Relaxed structures: Rb2HfCl4Br2

In Rb2HfCl4Br2, every Rb atom was replaced by Na, K or Cs. Each began in the structure of Rb2HfCl4Br2, and the atoms and the lattice relaxed within its symmetry.

Rb2HfCl4Br2 (I4/m), relaxed in r2SCAN (our DFT code):
{"group": "I4/m", "cell": {"a": 7.292, "c": 10.661}, "sites": [["Br", "4e", 0, 0, 0.2467], ["Cl", "8h", 0.1989, 0.2705, 0], ["Hf", "2a", 0, 0, 0], ["Rb", "4d", 0, 0.5, 0.25]]}

Rb2HfCl4Br2 (I4/m), relaxed in r2SCAN+D3(BJ)-ATM (our DFT code):
{"group": "I4/m", "cell": {"a": 7.215, "c": 10.52}, "sites": [["Br", "4e", 0, 0, 0.2494], ["Cl", "8h", 0.2072, 0.2682, 0], ["Hf", "2a", 0, 0, 0], ["Rb", "4d", 0, 0.5, 0.25]]}

Rb2HfCl4Br2 (I4/m), relaxed in TM (VASP):
{"group": "I4/m", "cell": {"a": 7.17, "c": 10.279}, "sites": [["Br", "4e", 0, 0, 0.2537], ["Cl", "8h", 0.2333, 0.2476, 0], ["Hf", "2a", 0, 0, 0], ["Rb", "4d", 0, 0.5, 0.25]]}

Rb2HfCl4Br2 (I4/m), relaxed in optB88-vdW (CP2K):
{"group": "I4/m", "cell": {"a": 7.215, "c": 10.392}, "sites": [["Br", "4e", 0, 0, 0.2532], ["Cl", "8h", 0.2209, 0.2577, 0], ["Hf", "2a", 0, 0, 0], ["Rb", "4d", 0, 0.5, 0.25]]}

Na2HfCl4Br2 (I4/m), unstable to distortion according to a learned potential, relaxed in PBEsol (our DFT code):
{"group": "I4/m", "cell": {"a": 7.509, "c": 9.003}, "sites": [["Br", "4e", 0, 0, 0.285], ["Cl", "8h", 0.1207, 0.3044, 0], ["Hf", "2a", 0, 0, 0], ["Na", "4d", 0, 0.5, 0.25]]}

Na2HfCl4Br2 (I4/m), unstable to distortion according to a learned potential, relaxed in r2SCAN+D3(BJ)-ATM (our DFT code):
{"group": "I4/m", "cell": {"a": 7.456, "c": 9.03}, "sites": [["Br", "4e", 0, 0, 0.2853], ["Cl", "8h", 0.1255, 0.3059, 0], ["Hf", "2a", 0, 0, 0], ["Na", "4d", 0, 0.5, 0.25]]}

K2HfCl4Br2 (I4/m), relaxed in PBEsol (our DFT code):
{"group": "I4/m", "cell": {"a": 7.069, "c": 10.534}, "sites": [["Br", "4e", 0, 0, 0.2485], ["Cl", "8h", 0.1748, 0.2968, 0], ["Hf", "2a", 0, 0, 0], ["K", "4d", 0, 0.5, 0.25]]}

K2HfCl4Br2 (I4/m), relaxed in r2SCAN+D3(BJ)-ATM (our DFT code):
{"group": "I4/m", "cell": {"a": 7.011, "c": 10.608}, "sites": [["Br", "4e", 0, 0, 0.2479], ["Cl", "8h", 0.1802, 0.2981, 0], ["Hf", "2a", 0, 0, 0], ["K", "4d", 0, 0.5, 0.25]]}

K2HfCl4Br2 (I4/m), relaxed in TM (VASP):
{"group": "I4/m", "cell": {"a": 6.921, "c": 10.564}, "sites": [["Br", "4e", 0, 0, 0.2483], ["Cl", "8h", 0.1859, 0.2985, 0], ["Hf", "2a", 0, 0, 0], ["K", "4d", 0, 0.5, 0.25]]}

K2HfCl4Br2 (I4/m), relaxed in optB88-vdW (CP2K):
{"group": "I4/m", "cell": {"a": 6.978, "c": 10.599}, "sites": [["Br", "4e", 0, 0, 0.2494], ["Cl", "8h", 0.183, 0.2987, 0], ["Hf", "2a", 0, 0, 0], ["K", "4d", 0, 0.5, 0.25]]}

Cs2HfCl4Br2 (I4/mmm), relaxed in PBEsol (our DFT code):
{"group": "I4/mmm", "cell": {"a": 7.475, "c": 10.4}, "sites": [["Br", "4e", 0, 0, 0.2509], ["Cl", "8h", 0.231, 0.231, 0], ["Cs", "4d", 0, 0.5, 0.25], ["Hf", "2a", 0, 0, 0]]}

Cs2HfCl4Br2 (I4/mmm), relaxed in r2SCAN+D3(BJ)-ATM (our DFT code):
{"group": "I4/mmm", "cell": {"a": 7.512, "c": 10.41}, "sites": [["Br", "4e", 0, 0, 0.2518], ["Cl", "8h", 0.2309, 0.2309, 0], ["Cs", "4d", 0, 0.5, 0.25], ["Hf", "2a", 0, 0, 0]]}

Cs2HfCl4Br2 (I4/mmm), relaxed in TM (VASP):
{"group": "I4/mmm", "cell": {"a": 7.426, "c": 10.279}, "sites": [["Br", "4e", 0, 0, 0.2539], ["Cl", "8h", 0.233, 0.233, 0], ["Cs", "4d", 0, 0.5, 0.25], ["Hf", "2a", 0, 0, 0]]}

Cs2HfCl4Br2 (I4/mmm), relaxed in optB88-vdW (CP2K):
{"group": "I4/mmm", "cell": {"a": 7.513, "c": 10.338}, "sites": [["Br", "4e", 0, 0, 0.2546], ["Cl", "8h", 0.2313, 0.2313, 0], ["Cs", "4d", 0, 0.5, 0.25], ["Hf", "2a", 0, 0, 0]]}

K2HfCl4Br2 (I4/m), held on the lattice of Rb2HfCl4Br2, relaxed in r2SCAN (our DFT code):
{"group": "I4/m", "cell": {"a": 7.296, "c": 10.645}, "sites": [["Br", "4e", 0, 0, 0.2473], ["Cl", "8h", 0.1655, 0.2925, 0], ["Hf", "2a", 0, 0, 0], ["K", "4d", 0, 0.5, 0.25]]}

K2HfCl4Br2 (I4/m), held on the lattice of Rb2HfCl4Br2, relaxed in PBEsol (our DFT code):
{"group": "I4/m", "cell": {"a": 7.229, "c": 10.542}, "sites": [["Br", "4e", 0, 0, 0.2483], ["Cl", "8h", 0.1652, 0.2943, 0], ["Hf", "2a", 0, 0, 0], ["K", "4d", 0, 0.5, 0.25]]}

K2HfCl4Br2 (I4/m), held on the lattice of Rb2HfCl4Br2, relaxed in r2SCAN+D3(BJ)-ATM (our DFT code):
{"group": "I4/m", "cell": {"a": 7.215, "c": 10.52}, "sites": [["Br", "4e", 0, 0, 0.2498], ["Cl", "8h", 0.1717, 0.293, 0], ["Hf", "2a", 0, 0, 0], ["K", "4d", 0, 0.5, 0.25]]}

K2HfCl4Br2 (I4/m), held on the lattice of Rb2HfCl4Br2, relaxed in TM (VASP):
{"group": "I4/m", "cell": {"a": 7.17, "c": 10.279}, "sites": [["Br", "4e", 0, 0, 0.2541], ["Cl", "8h", 0.1806, 0.2892, 0], ["Hf", "2a", 0, 0, 0], ["K", "4d", 0, 0.5, 0.25]]}

K2HfCl4Br2 (I4/m), held on the lattice of Rb2HfCl4Br2, relaxed in optB88-vdW (CP2K):
{"group": "I4/m", "cell": {"a": 7.215, "c": 10.389}, "sites": [["Br", "4e", 0, 0, 0.2537], ["Cl", "8h", 0.1755, 0.2914, 0], ["Hf", "2a", 0, 0, 0], ["K", "4d", 0, 0.5, 0.25]]}
